Relaxed surfaces of YGa2 (P6/mmm)

Miller indices refer to the conventional cell with roughly a = 4.2 Å, c = 4.1 Å. A slab's termination, or an adsorbate's site, needn't be the most stable one. Unless it was free, the lattice is the bulk crystal's, which may come from another functional.

A (10-11) slab (12 Ga and 6 Y atoms), relaxed in r2SCAN:
18
Lattice="4.1758 0 0 2.0879 5.4934 0 0 0 29.8185" pbc="T T F"
Ga 2.088 1.084 7.734
Y 4.176 3.132 8.153
Ga 2.088 5.479 8.431
Ga 2.088 3.868 10.325
Y 2.088 0.691 10.845
Ga 4.176 3.117 11.318
Ga 4.176 1.462 13.063
Y 2.088 3.843 13.545
Ga 2.088 0.715 14.012
Ga 4.176 4.595 15.806
Y 4.176 1.466 16.274
Ga 2.088 3.847 16.756
Ga 2.088 2.192 18.5
Y 4.176 4.618 18.973
Ga 4.176 1.441 19.493
Ga 2.088 5.323 21.387
Y 2.088 2.178 21.666
Ga 4.176 4.225 22.084

A (11-20) slab (28 Ga and 14 Y atoms), relaxed in r2SCAN:
42
Lattice="7.2327 0 0 0 8.2704 0 0 0 27.8273" pbc="T T F"
Ga 4.823 1.621 7.376
Ga 2.403 2.49 7.376
Ga 2.403 5.756 7.376
Ga 4.823 6.625 7.376
Y 7.132 4.123 7.671
Y 0.094 8.258 7.671
Ga 1.241 2.011 9.627
Ga 5.985 2.1 9.627
Ga 5.985 6.146 9.627
Ga 1.241 6.236 9.627
Y 3.649 4.123 9.79
Y 3.577 8.258 9.79
Ga 4.834 2.048 11.793
Ga 2.393 2.063 11.793
Y 7.22 4.123 11.754
Ga 2.393 6.183 11.793
Ga 4.834 6.198 11.793
Y 0.006 8.258 11.754
Ga 6.029 1.988 13.889
Ga 1.197 2.123 13.889
Y 3.615 4.123 13.889
Ga 1.197 6.124 13.889
Ga 6.029 6.258 13.889
Y 3.611 8.258 13.889
Ga 4.834 2.048 15.985
Ga 2.393 2.063 15.985
Y 7.22 4.123 16.024
Ga 2.393 6.183 15.985
Ga 4.834 6.198 15.985
Y 0.006 8.258 16.024
Y 3.649 4.123 17.988
Y 3.577 8.258 17.988
Ga 1.241 2.011 18.151
Ga 5.985 2.1 18.151
Ga 5.985 6.146 18.151
Ga 1.241 6.236 18.151
Y 7.132 4.123 20.106
Y 0.094 8.258 20.106
Ga 4.823 1.621 20.402
Ga 2.403 2.49 20.402
Ga 2.403 5.756 20.402
Ga 4.823 6.625 20.402

A (21-31) slab (20 Ga and 10 Y atoms), relaxed in r2SCAN:
30
Lattice="5.8768 0 0 -1.5409 8.1876 0 0 0 27.4127" pbc="T T F"
Ga 2.11 8.124 7.683
Ga 2.932 5.777 7.94
Y 2.818 2.751 7.993
Ga -0.105 2.148 8.642
Y -0.064 5.282 9.17
Ga 1.529 0.318 9.257
Ga 2.877 4.779 10.22
Ga 4.414 2.878 10.636
Y 2.89 7.886 10.586
Ga -0.073 7.414 11.476
Y 1.416 2.367 11.752
Ga 1.38 5.533 11.979
Ga 4.375 1.839 12.844
Y 4.334 4.999 13.058
Ga 4.331 8.161 13.277
Ga 1.374 4.461 14.136
Y 1.37 7.623 14.354
Ga 2.871 2.596 14.569
Ga 4.324 7.089 15.434
Y -0.047 2.067 15.661
Ga -0.099 5.208 15.937
Ga 2.832 1.557 16.777
Y 2.814 4.736 16.826
Ga 2.828 7.843 17.192
Ga -0.16 4.117 18.156
Y -0.108 7.34 18.243
Ga 1.474 2.287 18.771
Y 4.427 1.684 19.42
Ga 2.773 6.845 19.473
Ga 3.595 4.498 19.73

A (22-41) slab (44 Ga and 22 Y atoms), relaxed in r2SCAN:
66
Lattice="9.2648 0 0 3.6186 13.3179 0 0 0 26.4341" pbc="T T F"
Ga 4.521 8.426 7.687
Ga 3.584 10.675 7.726
Y 9.234 0.218 8.311
Y 6.607 6.501 8.306
Ga 6.995 9.456 8.409
Ga 5.997 11.768 8.391
Ga 1.023 3.026 8.519
Ga 9.456 5.353 8.551
Y 3.622 1.534 9.25
Y 10.132 8.249 9.173
Ga 6.515 0.283 9.475
Ga 4.786 4.505 9.516
Ga 3.662 6.743 9.454
Ga 11.031 11.286 9.466
Y 7.407 3.13 10.239
Y 4.562 9.774 10.515
Ga 0.902 1.747 10.699
Ga 8.321 6.091 10.697
Ga 7.425 8.41 10.668
Ga 5.536 12.801 10.669
Y 8.213 11.356 11.076
Y 1.841 4.682 11.18
Ga 5.545 0.998 11.619
Ga 4.592 3.261 11.624
Ga 2.729 7.671 11.601
Ga 11.008 9.955 11.589
Y 5.512 6.265 12.198
Y 11.943 12.926 12.204
Ga 9.24 2.611 12.766
Ga 8.361 4.856 12.791
Ga 6.483 9.266 12.78
Ga 5.468 11.51 12.759
Y 2.75 1.166 13.217
Y 9.192 7.825 13.217
Ga 10.023 10.793 13.643
Ga 3.652 4.14 13.675
Ga 2.636 6.384 13.654
Ga 9.144 13.039 13.669
Y 6.441 2.723 14.23
Y 3.607 9.385 14.236
Ga 9.22 1.334 14.815
Ga 7.376 5.695 14.845
Ga 6.39 7.979 14.833
Ga 4.527 12.389 14.81
Y 7.278 10.968 15.255
Y 10.171 4.294 15.358
Ga 4.599 0.585 15.735
Ga 10.063 9.559 15.737
Ga 3.583 2.849 15.765
Ga 10.959 7.24 15.766
Y 4.557 5.876 15.919
Y 10.977 12.52 16.195
Ga 4.333 11.145 16.918
Ga 8.251 2.049 16.959
Ga 7.354 4.364 16.968
Ga 5.458 8.907 16.98
Y 1.878 0.798 17.184
Y 8.252 7.401 17.261
Ga 8.928 10.297 17.883
Ga 8.097 12.624 17.915
Ga 3.122 3.882 18.044
Ga 2.125 6.194 18.025
Y 5.532 2.114 18.123
Y 2.513 9.149 18.129
Ga 5.535 4.975 18.708
Ga 4.599 7.224 18.747

A (21-32) slab (40 Ga and 20 Y atoms), relaxed in r2SCAN:
60
Lattice="5.8768 0 0 0.1148 18.6382 0 0 0 26.7022" pbc="T T F"
Y 5.987 18.615 7.942
Ga 1.443 16.06 8.12
Ga 0.653 7.002 8.305
Ga 3.032 17.923 8.32
Ga 2.239 8.86 8.587
Y 4.213 5.411 8.867
Y 4.572 15.033 8.869
Ga 5.669 2.796 9.073
Ga 5.797 12.32 9.143
Ga 1.308 4.697 9.44
Ga 1.644 14.016 9.44
Ga 4.501 8.284 9.902
Y 3.161 11.285 9.895
Y 2.899 1.838 9.974
Ga 0.3 10.129 10.289
Ga 4.488 17.719 10.356
Ga 5.828 1.014 10.781
Y 1.556 7.349 11.229
Y 1.603 16.787 11.172
Ga 2.89 4.647 11.433
Ga 3.104 13.982 11.422
Ga 4.42 6.559 11.785
Ga 4.507 15.886 11.925
Y 5.898 3.718 12.214
Y 0.204 13.067 12.224
Ga 1.533 10.231 12.474
Ga 1.511 0.896 12.624
Ga 3.08 12.054 12.897
Ga 3.003 2.799 13.001
Y 4.553 9.268 13.256
Y 4.52 18.634 13.446
Ga 0.079 6.465 13.701
Ga 0.117 15.849 13.805
Ga 1.571 8.368 14.078
Ga 1.664 17.671 14.228
Y 3.06 5.547 14.489
Y 2.993 14.836 14.479
Ga 4.567 12.017 14.777
Ga 4.539 2.705 14.917
Ga 0.192 4.618 15.269
Ga 0.092 13.92 15.28
Y 1.526 1.915 15.473
Y 1.593 11.116 15.53
Ga 3.131 8.251 15.921
Ga 4.586 10.183 16.346
Ga 2.896 17.774 16.413
Y 0.183 7.426 16.729
Ga 4.457 0.98 16.801
Y 5.913 16.618 16.808
Ga 1.774 4.567 17.262
Ga 1.553 13.886 17.262
Ga 3.29 6.468 17.629
Ga 3.276 15.583 17.559
Y 4.745 3.854 17.835
Y 4.502 12.869 17.833
Ga 0.843 0.404 18.115
Ga 2.429 2.263 18.397
Ga 0.165 9.98 18.382
Ga 1.754 11.842 18.582
Y 3.086 9.288 18.76

A (11-22) slab (40 Ga and 20 Y atoms), relaxed in r2SCAN:
60
Lattice="5.8768 0 0 0 14.4653 0 0 0 29.9914" pbc="T T F"
Ga 4.707 9.627 7.767
Y 1.522 10.849 7.812
Ga 4.707 12.071 7.767
Ga 2.946 8.407 9.012
Ga 2.946 13.291 9.012
Ga 3.202 1.249 9.186
Ga 3.202 5.983 9.186
Y 5.867 7.29 9.161
Y 5.867 14.408 9.161
Ga 1.467 2.395 10.482
Ga 1.467 4.838 10.482
Y 4.372 3.616 10.551
Ga 1.491 9.622 10.617
Ga 1.491 12.076 10.617
Y 4.352 10.849 10.672
Ga 0.001 1.221 12.052
Ga 0.001 6.011 12.052
Y 2.886 7.257 12.089
Ga 5.839 8.436 12.064
Ga 5.839 13.262 12.064
Y 2.886 14.441 12.089
Ga 4.361 2.414 13.513
Y 1.427 3.616 13.463
Ga 4.361 4.819 13.513
Ga 4.358 9.641 13.532
Y 1.44 10.849 13.515
Ga 4.358 12.057 13.532
Y 5.819 0.011 14.996
Ga 2.881 1.224 14.996
Ga 2.881 6.008 14.996
Y 5.819 7.221 14.996
Ga 2.881 8.427 14.996
Ga 2.881 13.271 14.996
Ga 1.401 2.414 16.478
Y 4.335 3.616 16.529
Ga 1.401 4.819 16.478
Ga 1.404 9.641 16.459
Y 4.322 10.849 16.476
Ga 1.404 12.057 16.459
Ga 5.761 1.221 17.94
Ga 5.761 6.011 17.94
Y 2.876 7.257 17.902
Ga 5.8 8.436 17.927
Ga 5.8 13.262 17.927
Y 2.876 14.441 17.902
Y 1.41 10.849 19.319
Y 1.39 3.616 19.44
Ga 4.271 9.622 19.374
Ga 4.271 12.076 19.374
Ga 4.295 2.395 19.509
Ga 4.295 4.838 19.509
Ga 2.561 1.249 20.805
Ga 2.561 5.983 20.805
Y 5.772 7.29 20.831
Y 5.772 14.408 20.831
Ga 2.816 8.407 20.98
Ga 2.816 13.291 20.98
Ga 1.055 9.627 22.224
Y 4.24 10.849 22.179
Ga 1.055 12.071 22.224

A (21-30) slab (40 Ga and 20 Y atoms), relaxed in r2SCAN with the first 24 atoms held:
60
Lattice="8.2704 0 0 0 11.0481 0 0 0 28.5128" pbc="T T F"
Ga 2.068 9.47 11.751
Ga 6.203 9.47 11.751
Ga 2.068 7.102 12.206
Ga 6.203 7.102 12.206
Y 0 4.735 12.662
Y 4.135 4.735 12.662
Ga 2.068 2.367 13.117
Ga 6.203 2.367 13.117
Ga 2.068 0 13.573
Ga 6.203 0 13.573
Y 0 8.681 14.029
Y 4.135 8.681 14.029
Ga 2.068 6.313 14.484
Ga 6.203 6.313 14.484
Ga 2.068 3.946 14.94
Ga 6.203 3.946 14.94
Y 0 1.578 15.395
Y 4.135 1.578 15.395
Ga 2.068 10.259 15.851
Ga 6.203 10.259 15.851
Ga 2.068 7.891 16.307
Ga 6.203 7.891 16.307
Y 0 5.524 16.762
Y 4.135 5.524 16.762
Ga 1.369 5.933 7.71
Ga 6.901 5.933 7.71
Ga 2.645 8.016 7.886
Ga 5.626 8.016 7.886
Y 4.135 4.184 8.564
Y 0 3.574 8.676
Ga 2.702 1.567 8.756
Ga 5.568 1.567 8.756
Ga 1.953 10.241 9.295
Ga 6.318 10.241 9.295
Y 0 7.939 9.951
Ga 2.077 5.557 10.259
Ga 6.193 5.557 10.259
Y 4.135 7.888 10.325
Ga 2.041 3.087 10.773
Ga 6.229 3.087 10.773
Y 0 0.755 11.316
Y 4.135 0.728 11.439
Ga 2.064 3.163 17.255
Ga 6.206 3.163 17.255
Ga 2.12 0.733 17.773
Ga 6.151 0.733 17.773
Y 0 9.386 18.045
Y 4.135 9.47 18.094
Ga 2.075 7.127 18.587
Ga 6.195 7.127 18.587
Ga 2.073 4.683 19.259
Ga 6.197 4.683 19.259
Y 4.135 2.338 19.368
Y 0 2.446 19.406
Ga 1.582 0.065 20.203
Ga 6.689 0.065 20.203
Y 4.135 6.405 20.615
Y 0 6.549 20.569
Ga 2.311 8.716 20.628
Ga 5.96 8.716 20.628

A (11-21) slab (32 Ga and 16 Y atoms), relaxed in r2SCAN:
48
Lattice="5.8768 0 0 -2.8523 11.4023 0 0 0 30.2104" pbc="T T F"
Ga -0.587 8.092 7.832
Ga 0.954 9.996 7.854
Y 0.223 0.085 8.711
Y 4.234 5.602 8.744
Ga 1.319 6.403 9.155
Ga 2.936 8.421 9.202
Ga 3.147 0.662 9.422
Ga 4.63 2.622 9.38
Y 1.477 3.441 10.441
Y 0.02 9.129 10.665
Ga 4.409 4.147 11.342
Ga 0.055 6.088 11.315
Ga 3.033 9.827 11.336
Ga 1.551 0.373 11.366
Y 4.429 1.151 12.308
Y 2.935 6.864 12.285
Ga 1.453 1.925 13.227
Ga 2.927 3.83 13.233
Ga 1.531 9.534 13.245
Ga 0.038 7.585 13.262
Y -0.006 4.585 14.163
Y -1.418 10.29 14.189
Ga -0.022 1.556 15.105
Ga 2.932 5.348 15.105
Ga -1.476 7.254 15.093
Ga 1.534 11.053 15.117
Y 2.915 2.319 16.047
Y 1.475 8.016 16.021
Ga 0.02 10.721 16.949
Ga -0.017 3.074 16.977
Ga 1.456 4.979 16.983
Ga -1.474 8.773 16.965
Y 5.851 0.04 17.925
Y 4.357 5.753 17.902
Ga 1.359 6.531 18.844
Ga 2.855 0.816 18.896
Ga 4.378 2.757 18.869
Ga 2.901 8.479 18.875
Y 0.037 9.177 19.545
Y 1.433 3.463 19.769
Ga 4.157 4.283 20.831
Ga -0.237 6.242 20.789
Ga 2.998 9.886 21.008
Ga 1.591 0.501 21.056
Y 4.552 1.302 21.467
Y 2.687 6.819 21.499
Ga -0.897 8.311 22.356
Ga 0.644 10.214 22.379

A (31-40) slab (44 Ga and 22 Y atoms), relaxed in r2SCAN:
66
Lattice="8.2704 0 0 0 15.056 0 0 0 25.9986" pbc="T T F"
Ga 1.483 12.433 7.911
Ga 6.793 12.433 7.911
Ga 2.449 10.145 8.032
Ga 5.827 10.145 8.032
Y 0.003 4.074 8.205
Y 4.138 3.865 8.284
Ga 1.751 1.779 8.374
Ga 6.524 1.779 8.374
Ga 2.536 14.522 8.965
Ga 5.74 14.522 8.965
Y 4.138 8.008 9.101
Y 0.003 8.188 9.071
Ga 2.068 5.817 9.411
Ga 6.208 5.817 9.411
Y 4.138 12.124 9.951
Ga 2.066 3.461 10.335
Ga 6.21 3.461 10.335
Y 0.003 12.07 10.371
Ga 2.065 9.874 10.581
Ga 6.211 9.874 10.581
Y 0.003 1.139 10.98
Y 4.138 1.229 11.012
Ga 2.052 7.489 11.261
Ga 6.224 7.489 11.261
Ga 2.079 13.932 11.477
Ga 6.196 13.932 11.477
Y 0.003 5.218 11.926
Y 4.138 5.19 11.972
Ga 2.181 11.605 12.339
Ga 6.095 11.605 12.339
Ga 2.043 2.916 12.697
Ga 6.232 2.916 12.697
Y 0.003 9.306 12.923
Y 4.138 9.223 13.025
Ga 2.097 0.557 13.251
Ga 6.179 0.557 13.251
Ga 1.959 6.924 13.609
Ga 6.316 6.924 13.609
Y 0.003 13.34 13.976
Y 4.138 13.311 14.022
Ga 2.061 4.598 14.471
Ga 6.215 4.598 14.471
Ga 2.089 11.041 14.687
Ga 6.187 11.041 14.687
Y 0.003 2.245 14.936
Y 4.138 2.335 14.968
Ga 2.076 8.656 15.367
Ga 6.2 8.656 15.367
Ga 2.075 0.013 15.613
Ga 6.201 0.013 15.613
Y 4.138 6.46 15.577
Y 0.003 6.405 15.997
Ga 2.073 12.713 16.537
Ga 6.203 12.713 16.537
Y 0.003 10.522 16.846
Y 4.138 10.342 16.876
Ga 1.605 4.008 16.983
Ga 6.671 4.008 16.983
Ga 2.389 1.695 17.574
Ga 5.887 1.695 17.574
Y 4.138 14.456 17.743
Y 0.003 14.665 17.664
Ga 1.691 8.385 17.916
Ga 6.584 8.385 17.916
Ga 2.657 6.096 18.037
Ga 5.618 6.096 18.037

A (0001) slab (8 Ga and 4 Y atoms), relaxed in r2SCAN with the first 6 atoms held:
12
Lattice="4.1758 0 0 -2.0879 3.6163 0 0 0 29.7732" pbc="T T F"
Y 0 0 11.785
Ga 2.088 1.205 13.853
Ga 0 2.411 13.853
Y 0 0 15.92
Ga 2.088 1.205 17.988
Ga 0 2.411 17.988
Y 0 0 7.825
Ga 2.088 1.205 9.692
Ga 0 2.411 9.692
Y 0 0 20.1
Ga 2.088 1.205 21.884
Ga 0 2.411 21.884

A (10-13) slab (20 Ga and 10 Y atoms), relaxed in r2SCAN with the first 10 atoms held:
30
Lattice="4.1758 0 0 2.0879 11.6104 0 0 0 28.3948" pbc="T T F"
Ga 4.176 4.462 12.587
Y 4.176 9.704 12.802
Ga 2.088 3.336 13.017
Ga 2.088 1.083 13.875
Y 2.088 6.325 14.09
Ga 2.088 11.567 14.305
Ga 2.088 9.314 15.163
Y 4.176 2.946 15.378
Ga 4.176 8.188 15.593
Ga 4.176 5.935 16.451
Y 4.176 0.069 7.963
Ga 2.088 1.987 8.81
Ga 4.176 3.295 8.949
Y 4.176 8.458 9.076
Ga 4.176 11.365 10.081
Y 2.088 4.835 10.29
Ga 2.088 10.144 10.508
Ga 2.088 7.758 11.068
Y 4.176 1.502 11.541
Ga 4.176 6.77 11.811
Y 4.176 11.193 16.662
Ga 2.088 4.758 16.889
Ga 2.088 2.466 17.692
Y 2.088 7.812 17.918
Ga 4.176 1.356 18.182
Ga 2.088 10.666 18.851
Y 4.176 4.214 19.189
Ga 4.176 9.466 19.185
Ga 4.176 7.062 19.878
Ga 2.088 5.774 20.325

A (20-23) slab (20 Ga and 10 Y atoms), relaxed in r2SCAN with the first 10 atoms held:
30
Lattice="4.1758 0 0 2.0879 13.6419 0 0 0 26.0793" pbc="T T F"
Ga 4.176 5.678 11.121
Ga 2.088 4.719 11.852
Y 2.088 7.89 12.035
Ga 2.088 11.061 12.218
Ga 4.176 10.102 12.948
Y 4.176 13.273 13.131
Ga 2.088 2.802 13.314
Ga 4.176 1.843 14.045
Y 4.176 5.014 14.227
Ga 4.176 8.185 14.41
Y 4.176 0.265 7.928
Ga 4.176 3.573 8.04
Ga 2.088 2.274 8.262
Y 2.088 5.465 8.842
Ga 2.088 8.874 9.049
Ga 4.176 7.65 9.532
Y 4.176 10.767 9.887
Ga 2.088 0.328 9.99
Ga 2.088 12.978 10.764
Y 4.176 2.486 10.987
Ga 2.088 7.131 15.118
Y 2.088 10.46 15.262
Ga 2.088 13.577 15.619
Ga 4.176 12.488 16.186
Y 2.088 2.107 16.382
Ga 2.088 5.169 16.665
Ga 4.176 3.972 17.202
Y 4.176 7.296 17.445
Ga 4.176 10.273 17.405
Ga 2.088 9.145 18.127

A (20-23) slab (40 Ga and 20 Y atoms), relaxed in r2SCAN with the first 22 atoms held:
60
Lattice="4.1758 0 0 0 27.2837 0 0 0 26.262" pbc="T T F"
Ga 0 5.678 11.121
Ga 2.088 19.32 11.121
Ga 2.088 4.719 11.852
Ga 0 18.361 11.852
Y 2.088 7.89 12.035
Y 0 21.532 12.035
Ga 2.088 11.061 12.218
Ga 0 24.703 12.218
Ga 0 10.102 12.948
Ga 2.088 23.744 12.948
Y 0 13.273 13.131
Y 2.088 26.915 13.131
Ga 2.088 2.802 13.314
Ga 0 16.444 13.314
Ga 0 1.843 14.045
Ga 2.088 15.485 14.045
Y 0 5.014 14.227
Y 2.088 18.656 14.227
Ga 0 8.185 14.41
Ga 2.088 21.827 14.41
Ga 2.088 7.226 15.141
Ga 0 20.868 15.141
Y 0 0.26 7.933
Ga 0 3.567 8.036
Ga 2.088 17.43 8.2
Ga 2.088 2.284 8.289
Y 2.088 5.462 8.83
Y 0 19.276 8.826
Ga 0 16.293 8.915
Ga 2.088 8.842 9.064
Ga 0 22.58 9.057
Ga 0 7.64 9.573
Ga 2.088 21.377 9.612
Y 0 10.728 9.882
Y 2.088 24.455 9.891
Ga 2.088 0.314 9.973
Ga 0 14.042 10.093
Ga 2.088 12.921 10.582
Ga 0 26.657 10.809
Y 0 2.487 10.99
Y 2.088 16.048 11.025
Y 0 24.139 15.238
Y 2.088 10.417 15.272
Ga 2.088 13.531 15.453
Ga 0 27.267 15.68
Ga 2.088 26.146 16.169
Ga 0 12.59 16.289
Y 2.088 2.176 16.38
Y 0 15.733 16.371
Ga 0 18.811 16.65
Ga 2.088 5.264 16.689
Ga 0 4.062 17.198
Ga 2.088 17.607 17.205
Ga 2.088 23.895 17.347
Y 0 7.442 17.432
Y 2.088 20.912 17.437
Ga 0 10.62 17.973
Ga 0 22.757 18.062
Ga 2.088 9.337 18.226
Y 2.088 12.644 18.329

A (10-12) slab (36 Ga and 18 Y atoms), relaxed in r2SCAN with the first 24 atoms held:
54
Lattice="4.1758 0 0 0 16.6627 0 0 0 31.4545" pbc="T T F"
Ga 2.088 4.125 12.437
Ga 2.088 12.457 12.437
Y 2.088 7.244 13.035
Y 2.088 15.576 13.035
Ga 2.088 2.032 13.633
Ga 2.088 10.364 13.633
Ga 0 0.986 14.231
Ga 0 9.317 14.231
Y 0 4.105 14.83
Y 0 12.436 14.83
Ga 0 7.224 15.428
Ga 0 15.556 15.428
Ga 2.088 6.178 16.026
Ga 2.088 14.509 16.026
Y 2.088 0.966 16.625
Y 2.088 9.297 16.625
Ga 2.088 4.085 17.223
Ga 2.088 12.416 17.223
Ga 0 3.038 17.821
Ga 0 11.37 17.821
Y 0 6.157 18.42
Y 0 14.489 18.42
Ga 0 0.945 19.018
Ga 0 9.277 19.018
Y 0 0.168 7.968
Ga 0 3.445 8.44
Ga 2.088 2.15 8.542
Ga 0 11.972 8.552
Ga 2.088 10.741 9.108
Y 2.088 5.205 9.491
Y 2.088 13.679 9.504
Ga 2.088 0.054 10.021
Ga 2.088 8.43 10.089
Ga 0 7.273 10.465
Ga 0 15.685 10.757
Y 0 2.066 11.27
Y 0 10.327 11.261
Ga 0 5.21 11.814
Ga 0 13.505 11.818
Ga 2.088 8.192 19.641
Ga 2.088 16.56 19.637
Y 2.088 3.074 20.193
Y 2.088 11.336 20.184
Ga 2.088 14.38 20.698
Ga 2.088 6.129 20.99
Ga 0 4.972 21.366
Ga 0 13.348 21.433
Y 0 8.196 21.964
Y 0 16.385 21.95
Ga 0 2.661 22.347
Ga 2.088 1.43 22.902
Ga 0 11.252 22.912
Ga 2.088 9.957 23.014
Y 2.088 13.234 23.487
